Relaxed structures from a DFT study of RhCp(CO) adsorbed on Si-terminated MnP-type RhSi(011) (axes b < a < c)

They can include metastable forms and reference structures, such as a clean host or a free molecule. Learned potentials proposed many of the starting structures, and made any amorphous part.

A slab (C6H5ORh49Si48), relaxed in rev-vdW-DF2 with the first 48 atoms held:
109
Lattice="13.2151 0 0 -5.5688 11.9845 0 0 0 25" pbc="T T F"
Si 12.645 1.027 6
Si 5.431 1.414 6
Si 7.949 4.023 6
Si 0.735 4.41 6
Si 3.253 7.019 6
Si 9.255 7.406 6
Si -1.443 10.016 6
Si 4.559 10.403 6
Rh 10.353 0.718 6.726
Rh 1.421 2.201 6.726
Rh 5.657 3.714 6.726
Rh 9.94 5.197 6.726
Rh 0.961 6.71 6.726
Rh 5.244 8.194 6.726
Rh -3.735 9.707 6.726
Rh 0.548 11.19 6.726
Rh 3.475 0.243 6.992
Rh 7.711 1.756 6.992
Rh -1.221 3.239 6.992
Rh 3.015 4.752 6.992
Rh 7.298 6.235 6.992
Rh -1.681 7.748 6.992
Rh 2.602 9.231 6.992
Rh 6.838 10.744 6.992
Si 3.701 2.543 7.718
Si 9.702 2.93 7.718
Si -0.995 5.539 7.718
Si 5.006 5.926 7.718
Si 7.524 8.535 7.718
Si 0.31 8.922 7.718
Si 2.828 11.531 7.718
Si -4.386 11.918 7.718
Si 0.161 2.173 8.795
Si 6.162 2.559 8.795
Si 8.68 5.169 8.795
Si 1.466 5.556 8.795
Si 3.984 8.165 8.795
Si -3.23 8.552 8.795
Si -0.712 11.161 8.795
Si 5.289 11.548 8.795
Rh 6.848 0.35 9.521
Rh 11.084 1.863 9.521
Rh 2.152 3.346 9.521
Rh 6.388 4.859 9.521
Rh -2.544 6.343 9.521
Rh 1.692 7.856 9.521
Rh 5.975 9.339 9.521
Rh -3.004 10.852 9.521
Rh 4.226 1.406 9.743
Rh 8.441 2.918 9.734
Rh -0.471 4.391 9.732
Rh 8.053 7.39 9.727
Rh -0.95 8.911 9.731
Rh 3.355 10.382 9.726
Rh 7.567 11.905 9.742
Rh 3.759 5.931 9.761
Si 5.756 7.113 10.438
Si 9.127 0.705 10.482
Si 1.931 1.085 10.486
Si 4.417 3.708 10.503
Si 10.452 4.076 10.473
Si -0.271 6.699 10.477
Si 8.238 9.705 10.48
Si 1.058 10.075 10.477
Si 9.432 6.441 11.64
Si 5.62 0.465 11.665
Si 11.712 0.775 11.671
Si 0.925 3.449 11.664
Si 6.989 3.785 11.659
Si 2.291 6.765 11.655
Si 4.772 9.419 11.681
Si -2.37 9.796 11.664
Rh 7.107 6.176 12.161
Rh 2.437 9.154 12.24
Rh 3.322 0.176 12.274
Rh 7.713 1.578 12.27
Rh -1.384 3.159 12.258
Rh 3.014 4.556 12.288
Rh -1.688 7.569 12.256
Rh 6.84 10.542 12.301
Rh 0.716 1.158 12.504
Rh 5.024 2.64 12.526
Rh 9.223 4.155 12.485
Rh 0.311 5.627 12.497
Rh 8.857 8.62 12.461
Rh -0.152 10.155 12.503
Rh 4.15 11.614 12.496
Rh 4.454 7.125 12.569
Si 9.941 1.941 13.037
Si -1.993 5.335 13.033
Si 0.532 7.94 13.031
Si 1.848 11.326 13.036
Si 2.703 2.341 13.066
Si -4.142 10.927 13.053
Si 5.238 4.911 13.161
Si 6.596 8.305 13.164
C 4.212 7.488 14.579
Rh 6 6.547 14.764
H 8.816 5.66 15.252
O 3.443 7.982 15.319
H 6.878 3.866 15.822
C 7.9 5.871 15.8
C 6.866 4.919 16.096
H 8.102 8.05 16.315
C 7.52 7.134 16.358
C 5.835 5.598 16.808
C 6.236 6.973 16.957
H 4.912 5.159 17.179
H 5.657 7.751 17.449

A slab (C6H5ORh49Si48), relaxed in rev-vdW-DF2 with the first 48 atoms held:
109
Lattice="13.2151 0 0 -5.5688 11.9845 0 0 0 25" pbc="T T F"
Si 12.645 1.027 6
Si 5.431 1.414 6
Si 7.949 4.023 6
Si 0.735 4.41 6
Si 3.253 7.019 6
Si 9.255 7.406 6
Si -1.443 10.016 6
Si 4.559 10.403 6
Rh 10.353 0.718 6.726
Rh 1.421 2.201 6.726
Rh 5.657 3.714 6.726
Rh 9.94 5.197 6.726
Rh 0.961 6.71 6.726
Rh 5.244 8.194 6.726
Rh -3.735 9.707 6.726
Rh 0.548 11.19 6.726
Rh 3.475 0.243 6.992
Rh 7.711 1.756 6.992
Rh -1.221 3.239 6.992
Rh 3.015 4.752 6.992
Rh 7.298 6.235 6.992
Rh -1.681 7.748 6.992
Rh 2.602 9.231 6.992
Rh 6.838 10.744 6.992
Si 3.701 2.543 7.718
Si 9.702 2.93 7.718
Si -0.995 5.539 7.718
Si 5.006 5.926 7.718
Si 7.524 8.535 7.718
Si 0.31 8.922 7.718
Si 2.828 11.531 7.718
Si -4.386 11.918 7.718
Si 0.161 2.173 8.795
Si 6.162 2.559 8.795
Si 8.68 5.169 8.795
Si 1.466 5.556 8.795
Si 3.984 8.165 8.795
Si -3.23 8.552 8.795
Si -0.712 11.161 8.795
Si 5.289 11.548 8.795
Rh 6.848 0.35 9.521
Rh 11.084 1.863 9.521
Rh 2.152 3.346 9.521
Rh 6.388 4.859 9.521
Rh -2.544 6.343 9.521
Rh 1.692 7.856 9.521
Rh 5.975 9.339 9.521
Rh -3.004 10.852 9.521
Rh 4.23 1.398 9.727
Rh 8.442 2.919 9.731
Rh -0.468 4.39 9.726
Rh 3.744 5.913 9.742
Rh 8.049 7.398 9.743
Rh -0.951 8.911 9.735
Rh 3.352 10.383 9.732
Rh 7.583 11.924 9.762
Si 1.933 1.121 10.439
Si 9.121 0.707 10.477
Si 4.414 3.713 10.479
Si 10.45 4.083 10.477
Si -0.265 6.697 10.482
Si 5.755 7.078 10.486
Si 8.24 9.7 10.502
Si 1.061 10.068 10.473
Si 5.609 0.447 11.64
Si 11.682 0.773 11.655
Si 0.949 3.427 11.682
Si 7.023 3.804 11.663
Si 9.443 6.458 11.665
Si 2.32 6.768 11.671
Si 4.747 9.442 11.664
Si -2.403 9.777 11.659
Rh 3.283 0.183 12.16
Rh -1.387 3.161 12.239
Rh 7.704 1.577 12.256
Rh 3.017 4.55 12.302
Rh 7.146 6.169 12.275
Rh -1.678 7.57 12.27
Rh 2.439 9.151 12.259
Rh 6.836 10.549 12.288
Rh 5.035 2.628 12.459
Rh 9.24 4.163 12.503
Rh 0.327 5.621 12.496
Rh 4.54 7.15 12.504
Rh 8.848 8.633 12.526
Rh -0.17 10.147 12.486
Rh 4.134 11.619 12.497
Rh 0.629 1.134 12.57
Si 9.923 1.948 13.032
Si -1.975 5.334 13.036
Si 0.549 7.933 13.038
Si 1.829 11.328 13.034
Si 5.25 4.935 13.053
Si 6.526 8.333 13.066
Si 2.778 2.313 13.166
Si -4.155 10.905 13.158
C 0.416 1.535 14.576
Rh 2.183 0.562 14.764
H -0.798 11.103 15.234
O -0.336 2.058 15.314
C -1.617 11.558 15.79
H 4.64 1.701 16.036
H -3.031 9.834 16.091
C 3.881 0.942 16.212
C -2.804 10.888 16.237
C 2.638 1.128 16.887
C -3.624 11.849 16.896
H 2.275 2.054 17.323
H -4.599 11.663 17.339

A slab (C6H5ORh49Si48), relaxed in rev-vdW-DF2 with the first 48 atoms held:
109
Lattice="13.2151 0 0 -5.5688 11.9845 0 0 0 25" pbc="T T F"
Si 12.645 1.027 6
Si 5.431 1.414 6
Si 7.949 4.023 6
Si 0.735 4.41 6
Si 3.253 7.019 6
Si 9.255 7.406 6
Si -1.443 10.016 6
Si 4.559 10.403 6
Rh 10.353 0.718 6.726
Rh 1.421 2.201 6.726
Rh 5.657 3.714 6.726
Rh 9.94 5.197 6.726
Rh 0.961 6.71 6.726
Rh 5.244 8.194 6.726
Rh -3.735 9.707 6.726
Rh 0.548 11.19 6.726
Rh 3.475 0.243 6.992
Rh 7.711 1.756 6.992
Rh -1.221 3.239 6.992
Rh 3.015 4.752 6.992
Rh 7.298 6.235 6.992
Rh -1.681 7.748 6.992
Rh 2.602 9.231 6.992
Rh 6.838 10.744 6.992
Si 3.701 2.543 7.718
Si 9.702 2.93 7.718
Si -0.995 5.539 7.718
Si 5.006 5.926 7.718
Si 7.524 8.535 7.718
Si 0.31 8.922 7.718
Si 2.828 11.531 7.718
Si -4.386 11.918 7.718
Si 0.161 2.173 8.795
Si 6.162 2.559 8.795
Si 8.68 5.169 8.795
Si 1.466 5.556 8.795
Si 3.984 8.165 8.795
Si -3.23 8.552 8.795
Si -0.712 11.161 8.795
Si 5.289 11.548 8.795
Rh 6.848 0.35 9.521
Rh 11.084 1.863 9.521
Rh 2.152 3.346 9.521
Rh 6.388 4.859 9.521
Rh -2.544 6.343 9.521
Rh 1.692 7.856 9.521
Rh 5.975 9.339 9.521
Rh -3.004 10.852 9.521
Rh 4.226 1.405 9.743
Rh 8.441 2.918 9.735
Rh -0.471 4.391 9.732
Rh 8.053 7.391 9.727
Rh -0.95 8.911 9.731
Rh 3.355 10.382 9.726
Rh 7.567 11.905 9.742
Rh 3.76 5.931 9.762
Si 5.755 7.113 10.439
Si 9.127 0.704 10.482
Si 1.931 1.085 10.486
Si 4.417 3.708 10.503
Si 10.453 4.076 10.473
Si -0.271 6.699 10.477
Si 8.238 9.705 10.479
Si 1.058 10.075 10.477
Si 9.432 6.439 11.639
Si 5.62 0.466 11.665
Si 11.712 0.775 11.671
Si 0.924 3.449 11.665
Si 6.988 3.784 11.658
Si 2.29 6.765 11.655
Si 4.773 9.419 11.682
Si -2.368 9.796 11.663
Rh 7.106 6.174 12.158
Rh 2.437 9.153 12.24
Rh 3.323 0.176 12.275
Rh 7.714 1.577 12.27
Rh -1.384 3.159 12.26
Rh 3.013 4.557 12.288
Rh -1.688 7.569 12.256
Rh 6.841 10.542 12.302
Rh 0.716 1.158 12.504
Rh 5.024 2.641 12.527
Rh 9.222 4.154 12.485
Rh 0.31 5.627 12.498
Rh 8.859 8.62 12.458
Rh -0.152 10.156 12.504
Rh 4.15 11.613 12.496
Rh 4.452 7.126 12.571
Si 9.941 1.94 13.037
Si -1.995 5.335 13.035
Si 0.532 7.94 13.032
Si 1.848 11.326 13.036
Si 2.703 2.341 13.066
Si -4.141 10.927 13.053
Si 5.236 4.913 13.159
Si 6.603 8.304 13.165
C 4.248 7.538 14.575
Rh 6.012 6.555 14.761
H 8.458 4.886 15.233
O 3.503 8.07 15.314
C 7.704 5.442 15.789
H 8.601 7.502 15.903
C 7.778 6.831 16.142
H 6.141 3.882 16.219
C 6.474 4.913 16.303
C 6.585 7.169 16.847
C 5.773 5.983 16.932
H 6.331 8.145 17.252
H 4.797 5.917 17.406

A slab (C6H5ORh49Si48), relaxed in rev-vdW-DF2 with the first 48 atoms held:
109
Lattice="13.2151 0 0 -5.5688 11.9845 0 0 0 25" pbc="T T F"
Si 12.645 1.027 6
Si 5.431 1.414 6
Si 7.949 4.023 6
Si 0.735 4.41 6
Si 3.253 7.019 6
Si 9.255 7.406 6
Si -1.443 10.016 6
Si 4.559 10.403 6
Rh 10.353 0.718 6.726
Rh 1.421 2.201 6.726
Rh 5.657 3.714 6.726
Rh 9.94 5.197 6.726
Rh 0.961 6.71 6.726
Rh 5.244 8.194 6.726
Rh -3.735 9.707 6.726
Rh 0.548 11.19 6.726
Rh 3.475 0.243 6.992
Rh 7.711 1.756 6.992
Rh -1.221 3.239 6.992
Rh 3.015 4.752 6.992
Rh 7.298 6.235 6.992
Rh -1.681 7.748 6.992
Rh 2.602 9.231 6.992
Rh 6.838 10.744 6.992
Si 3.701 2.543 7.718
Si 9.702 2.93 7.718
Si -0.995 5.539 7.718
Si 5.006 5.926 7.718
Si 7.524 8.535 7.718
Si 0.31 8.922 7.718
Si 2.828 11.531 7.718
Si -4.386 11.918 7.718
Si 0.161 2.173 8.795
Si 6.162 2.559 8.795
Si 8.68 5.169 8.795
Si 1.466 5.556 8.795
Si 3.984 8.165 8.795
Si -3.23 8.552 8.795
Si -0.712 11.161 8.795
Si 5.289 11.548 8.795
Rh 6.848 0.35 9.521
Rh 11.084 1.863 9.521
Rh 2.152 3.346 9.521
Rh 6.388 4.859 9.521
Rh -2.544 6.343 9.521
Rh 1.692 7.856 9.521
Rh 5.975 9.339 9.521
Rh -3.004 10.852 9.521
Rh 4.223 1.396 9.731
Rh 8.449 2.927 9.741
Rh -0.47 4.396 9.735
Rh 3.745 5.918 9.73
Rh 8.046 7.384 9.729
Rh -0.953 8.915 9.744
Rh 3.348 10.381 9.742
Rh 7.569 11.911 9.732
Si 9.126 0.711 10.487
Si 1.932 1.079 10.479
Si 4.434 3.705 10.477
Si 10.454 4.078 10.499
Si -0.256 6.719 10.454
Si 5.751 7.076 10.482
Si 8.246 9.698 10.469
Si 1.072 10.061 10.487
Si 0.916 3.435 11.647
Si 5.627 0.476 11.666
Si 11.698 0.796 11.666
Si 7.018 3.797 11.668
Si 9.457 6.443 11.669
Si 2.288 6.798 11.673
Si 4.726 9.451 11.67
Si -2.39 9.792 11.65
Rh 3.013 4.574 12.247
Rh 3.323 0.171 12.262
Rh 7.719 1.591 12.275
Rh -1.391 3.155 12.271
Rh 7.141 6.164 12.264
Rh -1.683 7.592 12.257
Rh 2.432 9.147 12.307
Rh 6.83 10.566 12.259
Rh 0.292 5.591 12.405
Rh 0.717 1.165 12.503
Rh 5.02 2.646 12.502
Rh 9.245 4.179 12.526
Rh 4.53 7.156 12.502
Rh 8.825 8.63 12.474
Rh -0.161 10.158 12.474
Rh 4.139 11.628 12.504
Si 2.72 2.341 13.034
Si 5.241 4.951 13.037
Si 6.525 8.336 13.038
Si -4.157 10.94 13.023
Si 9.945 1.947 13.064
Si 0.522 7.933 13.126
Si 1.833 11.335 13.054
Si -1.975 5.322 13.162
H 1.477 4.589 14.762
Rh -0.812 6.656 14.882
C -2.169 7.908 15
O -2.979 8.657 15.358
C 0.868 5.16 15.461
H 2.104 7.017 15.759
H -0.863 3.787 15.866
C 1.213 6.443 16.006
C -0.357 4.728 16.067
C -0.791 5.756 16.948
C 0.187 6.82 16.91
H 0.146 7.74 17.488
H -1.686 5.737 17.564

A slab (C6H5ORh49Si48), relaxed in rev-vdW-DF2 with the first 48 atoms held:
109
Lattice="13.2151 0 0 -5.5688 11.9845 0 0 0 25" pbc="T T F"
Si 12.645 1.027 6
Si 5.431 1.414 6
Si 7.949 4.023 6
Si 0.735 4.41 6
Si 3.253 7.019 6
Si 9.255 7.406 6
Si -1.443 10.016 6
Si 4.559 10.403 6
Rh 10.353 0.718 6.726
Rh 1.421 2.201 6.726
Rh 5.657 3.714 6.726
Rh 9.94 5.197 6.726
Rh 0.961 6.71 6.726
Rh 5.244 8.194 6.726
Rh -3.735 9.707 6.726
Rh 0.548 11.19 6.726
Rh 3.475 0.243 6.992
Rh 7.711 1.756 6.992
Rh -1.221 3.239 6.992
Rh 3.015 4.752 6.992
Rh 7.298 6.235 6.992
Rh -1.681 7.748 6.992
Rh 2.602 9.231 6.992
Rh 6.838 10.744 6.992
Si 3.701 2.543 7.718
Si 9.702 2.93 7.718
Si -0.995 5.539 7.718
Si 5.006 5.926 7.718
Si 7.524 8.535 7.718
Si 0.31 8.922 7.718
Si 2.828 11.531 7.718
Si -4.386 11.918 7.718
Si 0.161 2.173 8.795
Si 6.162 2.559 8.795
Si 8.68 5.169 8.795
Si 1.466 5.556 8.795
Si 3.984 8.165 8.795
Si -3.23 8.552 8.795
Si -0.712 11.161 8.795
Si 5.289 11.548 8.795
Rh 6.848 0.35 9.521
Rh 11.084 1.863 9.521
Rh 2.152 3.346 9.521
Rh 6.388 4.859 9.521
Rh -2.544 6.343 9.521
Rh 1.692 7.856 9.521
Rh 5.975 9.339 9.521
Rh -3.004 10.852 9.521
Rh 4.222 1.394 9.734
Rh 8.441 2.927 9.727
Rh -0.475 4.389 9.742
Rh 3.744 5.918 9.732
Rh 8.045 7.388 9.731
Rh -0.943 8.919 9.743
Rh 7.565 11.912 9.726
Rh 3.358 10.403 9.762
Si 9.157 0.727 10.438
Si 1.925 1.083 10.482
Si 4.424 3.706 10.473
Si 10.462 4.07 10.479
Si -0.266 6.703 10.486
Si 5.753 7.072 10.477
Si 8.254 9.699 10.477
Si 1.065 10.062 10.503
Si 6.999 3.777 11.64
Si 5.619 0.442 11.659
Si 11.663 0.806 11.682
Si 0.9 3.457 11.671
Si 9.446 6.473 11.663
Si 2.302 6.786 11.664
Si 4.733 9.422 11.655
Si -2.382 9.786 11.665
Rh 7.738 1.557 12.161
Rh 6.838 10.561 12.24
Rh 3.312 0.17 12.27
Rh -1.405 3.155 12.302
Rh 3.011 4.57 12.258
Rh 7.139 6.153 12.256
Rh -1.677 7.581 12.274
Rh 2.425 9.147 12.288
Rh 0.701 1.167 12.496
Rh 5.014 2.624 12.486
Rh 9.217 4.174 12.46
Rh 0.312 5.632 12.504
Rh 4.536 7.147 12.497
Rh 8.837 8.636 12.503
Rh -0.159 10.163 12.526
Rh 4.148 11.535 12.569
Si 2.703 2.342 13.038
Si 5.242 4.934 13.033
Si 6.54 8.322 13.031
Si -4.159 10.943 13.036
Si -1.997 5.342 13.053
Si 0.547 7.932 13.066
Si 9.884 1.993 13.165
Si 1.811 11.314 13.16
C 4.586 11.48 14.579
Rh 8.543 0.712 14.764
H 6.415 2.765 15.243
O 5.362 10.998 15.319
C 7.054 2.078 15.796
H 5.788 0.221 15.906
C 6.724 0.724 16.141
H 8.879 3.318 16.228
C 8.358 2.368 16.314
C 7.835 0.167 16.838
C 8.85 1.185 16.937
H 2.337 11.142 17.233
H 9.82 1.067 17.413
